Relaxed structures: Cu(001) on LiCl(001) (rock salt structure)

The metal film is strained to fit the substrate, and the learned potential PET-MAD placed it. DFT then relaxed the substrate's upper half and the film's two nearest planes, with the rest of the film rigid.

The substrate's slab alone (20 Cl and 20 Li atoms), relaxed in r2SCAN+rVV10:
40
Lattice="3.592 7.184 0 -7.184 3.592 0 0 0 26.8763" pbc="T T F"
Cl -1.797 1.793 5.5
Cl -5.389 5.385 5.5
Cl -1.797 5.385 5.5
Cl 1.795 5.385 5.5
Cl -1.797 8.977 5.5
Li -3.594 3.589 5.667
Li -0.002 3.589 5.667
Li -3.594 7.181 5.667
Li -0.002 7.181 5.667
Li 3.59 7.181 5.667
Cl 0 0 8.105
Li -1.796 1.796 8.105
Cl -3.592 3.592 8.105
Cl 0 3.592 8.105
Li -5.388 5.388 8.105
Li -1.796 5.388 8.105
Li 1.796 5.388 8.105
Cl -3.592 7.184 8.105
Cl 0 7.184 8.105
Li -1.796 8.98 8.105
Cl -1.802 1.792 10.638
Cl -5.394 5.385 10.638
Cl -1.802 5.385 10.638
Cl 1.79 5.384 10.638
Cl -1.801 8.976 10.638
Li -3.598 3.588 10.696
Li -0.006 3.588 10.696
Li -3.598 7.18 10.696
Li -0.006 7.18 10.696
Li 3.586 7.18 10.696
Li -1.799 1.793 13.073
Li -5.391 5.385 13.073
Li -1.799 5.385 13.073
Li 1.793 5.385 13.073
Li -1.799 8.977 13.073
Cl -3.599 3.588 13.239
Cl -0.007 3.588 13.239
Cl -3.599 7.18 13.239
Cl -0.007 7.18 13.239
Cl 3.585 7.18 13.239

The strained film alone (40 Cu atoms), relaxed in r2SCAN+rVV10:
40
Lattice="3.592 7.184 0 -7.184 3.592 0 0 0 26.8763" pbc="T T F"
Cu 1.116 2.277 15.492
Cu -1.398 2.636 15.492
Cu -3.912 2.995 15.492
Cu -6.427 3.354 15.492
Cu 1.476 4.791 15.492
Cu -1.039 5.15 15.492
Cu -3.553 5.509 15.492
Cu 1.835 7.305 15.492
Cu -0.68 7.665 15.492
Cu -3.194 8.024 15.492
Cu -0.321 1.2 17.209
Cu -2.836 1.559 17.209
Cu 0.038 3.714 17.209
Cu -2.476 4.073 17.209
Cu -4.991 4.432 17.209
Cu 2.911 5.869 17.209
Cu 0.397 6.228 17.209
Cu -2.117 6.588 17.209
Cu -4.632 6.947 17.209
Cu -1.758 9.102 17.209
Cu 1.115 2.279 19.01
Cu -1.4 2.638 19.01
Cu -3.914 2.997 19.01
Cu -6.428 3.357 19.01
Cu 1.474 4.793 19.01
Cu -1.04 5.153 19.01
Cu -3.555 5.512 19.01
Cu 1.833 7.308 19.01
Cu -0.681 7.667 19.01
Cu -3.196 8.026 19.01
Cu -0.322 1.201 20.791
Cu -2.836 1.561 20.791
Cu 0.037 3.716 20.791
Cu -2.477 4.075 20.791
Cu -4.991 4.434 20.791
Cu 2.911 5.871 20.791
Cu 0.397 6.23 20.791
Cu -2.118 6.589 20.791
Cu -4.632 6.949 20.791
Cu -1.759 9.104 20.791
